Relaxed structures: GaAs0.75Sb0.25/Al0.25Ga0.75As0.625Sb0.375 on GaAs(001)

Each layer is strained to the substrate's lattice, and an alloy is one quasirandom cell.

A superlattice of the two layers (Al7As33Ga41Sb15), relaxed in r2SCAN:
96
Lattice="7.9917 0 0 0 7.9917 0 0 0 35.5706" pbc="T T T"
Ga 0.102 3.986 0.63
Ga 0.001 0.018 0.748
Ga 3.891 4.01 0.666
Ga 3.997 7.984 0.783
As 1.981 0.013 2.167
As 6.015 0.024 2.209
As 1.977 3.981 2.154
Sb 6.011 3.995 2.162
Ga 1.93 5.993 3.532
Ga 1.994 1.995 3.609
Ga 5.996 1.934 3.743
Ga 6.104 6.084 3.674
As 0.051 1.988 5.102
As 3.945 1.984 5.104
As 0.073 6.007 5.104
Sb 3.964 6.003 5.109
Ga 0.104 0.004 6.538
Ga 0.089 3.993 6.524
Ga 3.888 0.09 6.622
Ga 3.906 3.901 6.605
As 1.976 0.016 8.087
Sb 6.01 0.016 8.091
As 1.979 3.98 8.081
Sb 6.011 3.977 8.094
Ga 1.984 1.988 9.522
Ga 1.997 6.004 9.504
Ga 6.007 1.996 9.725
Ga 5.99 5.993 9.694
As 0.059 1.985 11.024
As 3.941 1.985 11.026
As 0.052 6.006 11.02
As 3.94 6.005 11.023
Ga 0.097 3.984 12.397
Ga 3.894 3.996 12.422
Ga 0.033 0.014 12.46
Ga 3.966 7.99 12.481
As 1.985 0.012 13.916
As 6.011 0.021 13.87
As 1.979 3.977 13.915
Sb 6.008 3.985 13.923
Ga 1.928 5.99 15.289
Ga 1.99 1.992 15.365
Ga 6.091 6.116 15.378
Ga 5.997 1.887 15.45
As 3.963 1.943 16.835
As 0.028 1.956 16.841
As 0.043 6.036 16.829
Sb 3.976 6.027 16.848
Ga 0.001 4.002 18.193
Ga 4.006 3.89 18.283
Ga 0.102 7.987 18.326
Al 3.876 0.097 18.419
As 1.97 0.016 19.904
Sb 6.015 0.004 19.886
Sb 1.978 3.993 19.86
Sb 6.025 3.985 19.873
Ga 1.962 1.919 21.408
Ga 1.995 6.087 21.41
Al 6.017 1.995 21.53
Al 5.992 5.991 21.533
As 3.954 1.964 22.845
As 0.034 1.969 22.898
As 0.036 6.023 22.903
As 3.957 6.022 22.901
Ga 3.897 3.965 24.25
Al 3.98 0.026 24.341
Ga 0.101 3.982 24.266
Ga 0.009 0.016 24.366
As 2.002 0.035 25.776
As 5.983 0.057 25.765
As 2.001 3.948 25.765
Sb 5.994 3.968 25.783
Ga 1.997 5.982 27.093
Ga 5.99 6.117 27.204
Ga 1.991 1.99 27.273
Ga 5.997 1.901 27.376
As 0.033 1.944 28.77
As 3.959 1.952 28.755
Sb 0.036 6.015 28.758
Sb 3.954 6.025 28.756
Ga 3.997 3.896 30.21
Ga 7.99 3.887 30.222
Ga 0.112 0.074 30.344
Al 3.876 0.1 30.334
Sb 5.991 0.027 31.846
Sb 2.003 3.973 31.845
Sb 5.989 3.963 31.846
As 2.004 0.045 31.875
Ga 2.008 1.916 33.416
Ga 1.997 6.099 33.358
Al 5.984 1.991 33.526
Al 5.996 5.997 33.472
As 0.034 1.966 34.847
As 0.034 6.032 34.844
As 3.963 6.032 34.847
As 3.963 1.965 34.894
